Relaxed surfaces of LiZr2S4 (Fd-3m)

Miller indices refer to the conventional cell with roughly a = 10.6 Å. A slab's termination, or an adsorbate's site, needn't be the most stable one. Unless it was free, the lattice is the bulk crystal's, which may come from another functional.

A (100) slab (8 Li, 32 S and 16 Zr atoms), relaxed in r2SCAN+rVV10 with the first 26 atoms held:
56
Lattice="7.4642 0 0 0 14.9285 0 0 0 25.556" pbc="T T F"
S 3.732 0.081 11.401
S 3.732 3.651 11.401
S 3.732 7.546 11.401
S 3.732 11.115 11.401
S 0 0.081 11.516
Zr 1.866 1.866 11.459
Zr 5.598 1.866 11.459
S 0 3.651 11.516
S 0 7.546 11.516
Zr 1.866 9.33 11.459
Zr 5.598 9.33 11.459
S 0 11.115 11.516
Li 3.732 5.598 12.778
Li 3.732 13.062 12.778
S 1.785 1.866 14.04
S 5.68 1.866 14.04
S 1.785 9.33 14.04
S 5.68 9.33 14.04
Zr 0 0 14.098
Zr 0 3.732 14.098
Zr 0 7.464 14.098
Zr 0 11.196 14.098
S 1.785 5.598 14.155
S 5.68 5.598 14.155
S 1.785 13.062 14.155
S 5.68 13.062 14.155
S 2.055 5.6 8.533
S 5.412 5.6 8.532
S 1.989 13.064 8.53
S 5.478 13.064 8.53
S 1.992 1.83 8.819
S 5.476 1.829 8.82
S 1.992 9.37 8.816
S 5.476 9.37 8.817
Zr 3.733 3.797 8.98
Zr 3.733 7.406 8.978
Zr 3.734 11.266 8.991
Li 0.001 11.376 9.019
Li 0.002 14.739 9.027
Zr 3.734 14.861 8.993
Li 0 5.593 9.863
Li 3.732 9.328 15.741
Li 2.122 1.865 16.508
Li 5.344 1.865 16.509
Zr 1.923 5.562 16.571
Zr 5.541 5.562 16.571
Zr 1.923 13.095 16.569
Zr 5.541 13.095 16.569
S 0 3.773 16.75
S 0 7.253 16.732
S 0 11.403 16.728
S 0 14.885 16.747
S 3.732 3.804 17.002
S 3.732 7.217 17.049
S 3.732 11.439 17.047
S 3.732 14.854 17.003

A (100) slab (4 Li, 16 S and 8 Zr atoms), relaxed in r2SCAN+rVV10 with the first 14 atoms held:
28
Lattice="7.4642 0 0 0 7.4642 0 0 0 24.2942" pbc="T T F"
Li 1.866 0 10.139
S 3.814 3.732 11.401
S 7.383 3.732 11.401
S 3.814 0 11.516
S 7.383 0 11.516
Zr 5.598 1.866 11.459
Zr 5.598 5.598 11.459
Li 1.866 3.732 12.778
S 5.598 1.785 14.04
S 5.598 5.68 14.04
Zr 0 0 14.098
Zr 3.732 0 14.098
S 1.866 1.785 14.155
S 1.866 5.68 14.155
Li 5.598 0 7.879
S 1.866 1.996 8.52
S 1.866 5.468 8.52
S 5.598 2.066 8.764
S 5.598 5.398 8.764
Zr 0.131 3.732 8.999
Zr 3.602 3.732 8.999
Li 5.598 3.732 15.736
Zr 1.866 1.926 16.581
Zr 1.866 5.538 16.581
S 0.144 0 16.704
S 3.588 0 16.704
S 0.184 3.732 17.038
S 3.548 3.732 17.038

A (310) slab (14 Li, 56 S and 28 Zr atoms), relaxed in r2SCAN+rVV10:
98
Lattice="10.556 0 0 0 16.6905 0 0 0 26.7563" pbc="T T F"
S 7.55 3.767 7.274
S 3.037 3.274 7.458
S 10.066 14.081 7.821
Zr 5.238 3.908 8.128
S 5.466 6.279 8.398
Li 8.802 2.132 8.499
S 10.541 5.946 8.486
S 5.538 14.223 8.515
Zr 8.04 5.867 8.688
Zr 8.055 14.445 8.866
S 2.575 8.517 9.07
S 2.804 16.641 9.073
S 8.115 8.343 9.275
Li 5.687 8.566 9.345
S 7.762 0.13 9.381
Li 1.083 14.832 9.515
Zr 0.113 8.294 9.562
Zr 5.186 16.472 9.63
Zr 2.607 2.342 9.768
S 0.207 10.78 9.804
S 0.063 2.443 10.04
Li 3.701 6.677 10.014
S 5.225 2.367 10.055
S 5.206 10.801 10.099
Zr 2.616 10.658 10.369
S 2.649 4.77 10.844
Zr 0.11 4.854 10.861
S 2.729 13.194 10.886
Zr 5.291 13.159 10.94
S 8.033 5.074 10.959
S 7.907 13.406 11.07
Li 9.496 11.679 11.583
Li 6.567 3.373 11.742
S 5.303 7.523 11.659
S 0.064 15.799 11.658
S 10.54 7.35 11.785
Zr 7.858 7.6 11.888
S 5.391 15.661 11.879
Zr 8.107 15.946 11.954
S 2.608 1.699 12.365
S 8.026 1.726 12.476
S 8.001 10.047 12.513
Zr 10.554 1.5 12.594
Zr 5.475 9.875 12.649
S 2.781 10.095 12.718
Zr 2.641 4.034 13.292
S 0.092 4.053 13.27
S 5.236 12.419 13.341
Li 3.85 0 13.378
S 5.236 4.272 13.415
Li 1.378 8.345 13.378
S 0.092 12.638 13.486
Zr 2.641 12.657 13.464
S 2.781 6.595 14.038
Zr 5.475 6.815 14.107
S 8.001 6.643 14.243
Zr 10.554 15.191 14.162
S 8.026 14.964 14.28
S 2.608 14.991 14.392
Zr 8.107 0.744 14.802
S 5.391 1.03 14.877
Zr 7.858 9.091 14.868
S 10.54 9.341 14.971
Li 6.567 13.317 15.015
S 0.064 0.892 15.098
S 5.303 9.168 15.097
Li 9.496 5.012 15.174
S 7.907 3.285 15.686
Zr 5.291 3.531 15.817
S 8.033 11.617 15.797
S 2.729 3.497 15.87
Zr 0.11 11.836 15.895
S 2.649 11.92 15.912
Zr 2.616 6.032 16.387
S 5.206 5.89 16.657
Li 3.701 10.014 16.742
S 0.063 14.248 16.717
S 5.225 14.323 16.701
S 0.207 5.91 16.952
Zr 2.607 14.349 16.988
Zr 5.186 0.219 17.127
Li 1.083 1.859 17.242
Zr 0.113 8.397 17.194
Li 5.687 8.125 17.411
S 7.762 16.56 17.375
S 8.115 8.347 17.481
S 2.804 0.05 17.683
S 2.575 8.173 17.687
Zr 8.055 2.246 17.89
Zr 8.04 10.823 18.069
S 5.538 2.467 18.242
S 10.541 10.745 18.27
Li 8.802 14.559 18.257
S 5.466 10.412 18.358
Zr 5.238 12.782 18.628
S 10.066 2.61 18.935
S 3.037 13.416 19.298
S 7.55 12.923 19.482

A (111) slab (8 Li, 32 S and 16 Zr atoms), relaxed in r2SCAN+rVV10:
56
Lattice="7.4642 0 0 0 12.9284 0 0 0 27.1891" pbc="T T F"
Zr 5.598 3.139 8.086
S 0.033 4.331 8.972
S 3.699 4.331 8.972
S 1.866 7.591 9.031
S 5.598 0.936 9.09
S 1.866 1.13 9.11
S 5.598 7.47 9.069
S 0.049 10.747 9.06
S 3.683 10.747 9.06
Li 1.866 5.486 10.12
Li 5.598 11.65 10.17
Zr 0.03 8.631 10.328
Zr 3.702 8.631 10.328
Zr 1.866 11.832 10.346
Zr 3.802 2.188 10.513
Zr 7.394 2.188 10.513
Zr 5.598 5.274 10.523
S 1.866 9.679 11.848
S 0.097 0.032 12.043
S 3.635 0.032 12.043
S 1.866 3.189 12.002
S 5.598 3.215 12.046
S 3.817 6.504 11.987
S 7.38 6.504 11.987
S 5.598 9.544 11.995
Li 1.866 5.44 12.883
Li 5.598 11.786 13.019
Zr 1.866 1.127 13.545
Zr 5.598 7.492 13.644
Li 1.866 9.762 14.17
Li 5.598 3.179 14.306
S 1.866 5.404 15.143
S 3.829 8.587 15.146
S 7.368 8.587 15.146
S 0.084 2.115 15.202
S 3.648 2.115 15.202
S 5.598 5.43 15.187
S 1.866 12.004 15.194
S 5.598 11.868 15.341
Zr 1.866 3.345 16.667
Zr 0.07 6.431 16.676
Zr 3.662 6.431 16.676
Zr 5.598 9.716 16.843
Zr 3.762 12.917 16.861
Zr 7.434 12.917 16.861
Li 1.866 9.897 17.019
Li 5.598 3.133 17.069
S 1.866 1.148 18.12
S 5.598 7.489 18.079
S 1.866 7.683 18.099
S 3.781 10.801 18.129
S 7.415 10.801 18.129
S 5.598 1.028 18.158
S 3.765 4.288 18.217
S 7.431 4.288 18.217
Zr 1.866 5.48 19.103

A (311) slab (8 Li, 32 S and 16 Zr atoms), relaxed in r2SCAN+rVV10 with the first 19 atoms held:
56
Lattice="7.4642 0 0 -3.7321 12.378 0 0 0 27.7311" pbc="T T F"
Li -1.866 7.314 11.928
S 1.866 5.015 12.239
S 5.598 4.965 12.344
S 0.081 11.228 12.378
S 3.651 11.228 12.378
Zr 5.598 0.563 13.122
S -0.081 2.275 13.866
S 3.814 2.275 13.866
S 1.866 8.538 13.9
S -1.866 8.489 14.005
Li 1.866 6.189 14.315
Zr 5.598 3.938 14.713
Zr 0 10.127 14.713
Zr 3.732 10.127 14.713
Li 1.866 1.688 15.111
S 1.866 11.766 15.422
S -1.866 11.717 15.526
S -0.081 5.602 15.561
S 3.814 5.602 15.561
S 3.111 1.347 7.159
S -1.889 7.616 7.355
S 1.851 7.422 7.674
Li 5.696 5.386 8.057
Zr -0.088 8.861 8.581
Zr 3.78 8.878 8.596
Zr 2.133 2.786 8.66
Li 4.53 0.404 8.834
S -1.875 10.592 8.905
S 0.142 4.32 9.054
S 1.839 10.542 9.099
S 3.766 4.54 9.226
Zr 1.842 6.107 9.909
S 5.6 1.702 10.781
S 0.083 7.827 10.778
S 3.618 7.828 10.783
S 1.89 1.71 10.856
Li -1.892 11.655 11.014
Zr -0.037 3.362 11.54
Zr 3.771 3.373 11.577
Zr 1.867 9.618 11.609
Zr -1.797 7.339 16.323
S 3.804 8.966 17.046
S 1.865 2.896 17.146
S 5.549 2.936 17.139
S -0.067 9.078 17.121
Li 5.143 0.497 17.668
Zr -1.935 10.705 17.727
Zr 3.759 4.676 17.764
Zr 0.008 4.518 18.088
Li 1.867 8.091 18.097
S 3.496 12.003 18.589
S 5.595 6.147 18.65
S 1.938 5.917 18.907
Zr 1.27 1.408 19.028
S -0.522 12.276 19.159
S 0.126 3.163 20.199
